Relaxed structures from a DFT study of the reaction O-H* + (O)2Hf(NEtMe)2* → (O)3Hf(NEtMe)* + HNEtMe (later ligand exchange; following O-H* + Hf(NEtMe)4 → O-Hf(NEtMe)3* + HNEtMe and then O-H* + O-Hf(NEtMe)3* → (O)2Hf(NEtMe)2* + HNEtMe; the grafted Hf is bonded to two O of the surface) on amorphous SiO2 with 4.1 OH per nm²

They can include metastable forms and reference structures, such as a clean host or a free molecule. Learned potentials proposed many of the starting structures, and made any amorphous part.

A slab (C3H17HfNO60Si29), relaxed in r2SCAN+rVV10 with the first 34 atoms held:
111
Lattice="12.0481 0 0 -0.1842 12.0409 0 0 0 27.5" pbc="T T F"
H 6.495 8.504 6
H 1.397 2.37 6.221
H 5.891 4.253 6.189
H 11.44 11.547 6.236
O 0.269 11.59 6.618
O 0.771 2.226 6.933
O 8.161 3.645 7.092
H 10.634 4.226 7.212
Si 6.606 3.958 7.436
Si 6.571 8.685 7.449
Si 0.771 0.764 7.654
O 7.192 10.182 7.744
H 2.94 4.14 7.884
Si 9.444 3.98 8.027
O 5.941 2.668 8.148
O 7.549 7.546 8.092
O 5.076 8.57 8.086
O 2.237 0.405 8.21
O 6.488 5.182 8.481
O 9.145 0.083 8.704
O 11.695 0.874 8.784
O 9.067 5.368 8.81
O 3.884 10.753 8.875
O 9.703 2.679 8.951
Si 7.654 6.183 8.968
Si 7.948 10.878 9
Si 3.326 0.06 9.346
Si 10.2 1.178 9.301
Si 4.285 9.267 9.312
O 8.806 9.659 9.647
O 2.968 8.441 9.835
O 6.863 11.426 10.101
O 5.329 9.28 10.562
O 2.308 11.819 10.685
Si 3.004 4.295 9.32
O 3.016 5.891 9.444
O 4.47 1.166 9.661
Si 5.351 2.525 9.661
O 4.37 3.753 9.982
O 1.8 3.566 10.123
O 7.32 6.407 10.538
Si 2.844 7.016 10.558
O 6.506 2.678 10.795
O 10.369 1.115 10.895
O 1.39 6.766 11.233
Si 9.151 9.503 11.252
O 11.726 3.312 11.517
Si 1.296 3.297 11.642
O 4.115 7.035 11.579
O 9.027 3.232 11.731
O 8.981 7.973 11.714
O 10.583 10.06 11.696
Si 7.077 11.53 11.711
O 7.988 0.898 11.893
Si 10.438 2.41 11.863
Si 4.955 8.398 11.912
Si 7.607 2.454 11.956
Si 7.65 7.082 11.959
Si 1.989 0.26 12.137
O 8.086 10.352 12.124
O 1.914 1.894 12.209
O 0.328 11.735 12.338
O 6.392 7.97 12.495
O 1.732 4.553 12.6
Si 1.179 6.088 12.697
O 5.859 11.477 12.786
O 4.011 9.274 12.88
Si 11.441 10.593 12.961
O 7.956 6.058 13.174
O 11.716 6.073 13.283
O 2.71 11.582 13.278
O 10.665 1.893 13.36
O 7.127 2.707 13.486
O 0.17 9.278 13.497
O 1.967 7.148 13.654
Si 3.336 10.253 13.98
O 10.647 11.365 14.175
Si 1.154 8.353 14.41
Si 5.89 11.369 14.441
O 8.654 0.653 14.487
Si 10.273 0.829 14.518
Si 8.291 6.496 14.712
Si 7.488 1.768 14.796
Si 11.234 6.37 14.832
O 9.784 7.095 14.78
H 7.931 10.608 14.776
O 2.284 9.409 14.898
O 7.028 10.306 14.931
O 4.498 10.762 14.963
O 6.212 0.812 15.082
H 7.072 8.381 15.144
O 7.198 7.448 15.384
O 0.21 7.512 15.446
H 7.598 4.516 15.648
O 11.116 4.974 15.627
O 8.369 5.109 15.615
O 10.67 1.642 15.852
O 8.008 2.703 15.975
Hf 9.909 3.484 16.245
N 10.005 3.634 18.211
H 9.376 1.647 18.339
H 10.945 5.502 18.347
H 7.401 3.041 18.938
C 9.493 2.512 19
C 10.506 4.746 18.999
H 9.712 5.225 19.582
H 10.252 2.229 19.743
C 8.163 2.803 19.682
H 11.282 4.406 19.696
H 7.829 1.932 20.248
H 8.242 3.64 20.377

A slab (C3H17HfNO60Si29), relaxed in r2SCAN+rVV10 with the first 34 atoms held:
111
Lattice="12.0481 0 0 -0.1842 12.0409 0 0 0 27.5" pbc="T T F"
H 6.495 8.504 6
H 1.397 2.37 6.221
H 5.891 4.253 6.189
H 11.44 11.547 6.236
O 0.269 11.59 6.618
O 0.771 2.226 6.933
O 8.161 3.645 7.092
H 10.634 4.226 7.212
Si 6.606 3.958 7.436
Si 6.571 8.685 7.449
Si 0.771 0.764 7.654
O 7.192 10.182 7.744
H 2.94 4.14 7.884
Si 9.444 3.98 8.027
O 5.941 2.668 8.148
O 7.549 7.546 8.092
O 5.076 8.57 8.086
O 2.237 0.405 8.21
O 6.488 5.182 8.481
O 9.145 0.083 8.704
O 11.695 0.874 8.784
O 9.067 5.368 8.81
O 3.884 10.753 8.875
O 9.703 2.679 8.951
Si 7.654 6.183 8.968
Si 7.948 10.878 9
Si 3.326 0.06 9.346
Si 10.2 1.178 9.301
Si 4.285 9.267 9.312
O 8.806 9.659 9.647
O 2.968 8.441 9.835
O 6.863 11.426 10.101
O 5.329 9.28 10.562
O 2.308 11.819 10.685
Si 3.013 4.3 9.321
O 3.031 5.896 9.439
O 4.466 1.164 9.654
Si 5.35 2.516 9.655
O 4.375 3.747 9.987
O 1.799 3.596 10.13
O 7.33 6.446 10.526
Si 2.856 7.016 10.557
O 6.522 2.622 10.768
O 10.335 1.11 10.899
O 1.4 6.774 11.232
Si 9.159 9.503 11.243
O 11.715 3.311 11.499
Si 1.286 3.318 11.643
O 4.131 7.024 11.573
O 10.598 10.094 11.62
O 9.002 3.213 11.717
O 9.002 7.984 11.748
Si 7.065 11.517 11.708
Si 10.421 2.418 11.858
Si 4.978 8.384 11.917
O 7.94 0.884 12.044
Si 7.58 2.458 11.976
Si 7.688 7.057 11.973
Si 1.993 0.282 12.136
O 8.101 10.357 12.12
O 1.929 1.92 12.198
O 0.31 11.815 12.384
O 6.405 7.911 12.527
O 1.694 4.575 12.617
Si 1.162 6.122 12.701
O 5.809 11.372 12.713
O 4.005 9.24 12.877
Si 11.38 10.664 12.918
O 8.042 5.918 13.051
O 11.698 6.128 13.29
O 2.731 11.592 13.254
O 10.678 1.914 13.352
O 7.023 2.833 13.447
O 0.136 9.378 13.473
O 1.917 7.206 13.663
Si 3.354 10.26 13.959
O 10.42 11.388 14.05
Si 1.114 8.449 14.381
H 7.94 10.416 14.417
Si 5.901 11.347 14.372
Si 10.25 0.881 14.524
Si 8.582 5.617 14.548
O 9.228 4.155 14.747
O 8.662 1.097 14.789
Si 7.269 1.96 14.82
O 6.13 0.822 14.899
Si 11.345 6.376 14.887
O 9.749 6.692 14.947
O 2.267 9.467 14.876
O 7.103 10.401 14.888
O 4.531 10.725 14.944
O 0.129 7.682 15.426
H 6.659 6.352 15.496
O 7.338 5.682 15.607
O 11.731 5.044 15.718
O 11.002 1.52 15.802
Hf 10.57 3.476 16.029
O 7.134 2.866 16.141
H 7.117 3.831 16.051
N 9.862 3.758 17.86
H 10.036 5.853 17.86
H 9.301 1.747 17.958
C 9.649 5.05 18.491
C 9.29 2.632 18.603
H 8.579 5.233 18.65
H 8.232 2.844 18.805
H 10.157 5.12 19.458
H 11.076 2.085 19.694
C 10.029 2.315 19.896
H 9.577 1.45 20.383
H 9.99 3.148 20.599
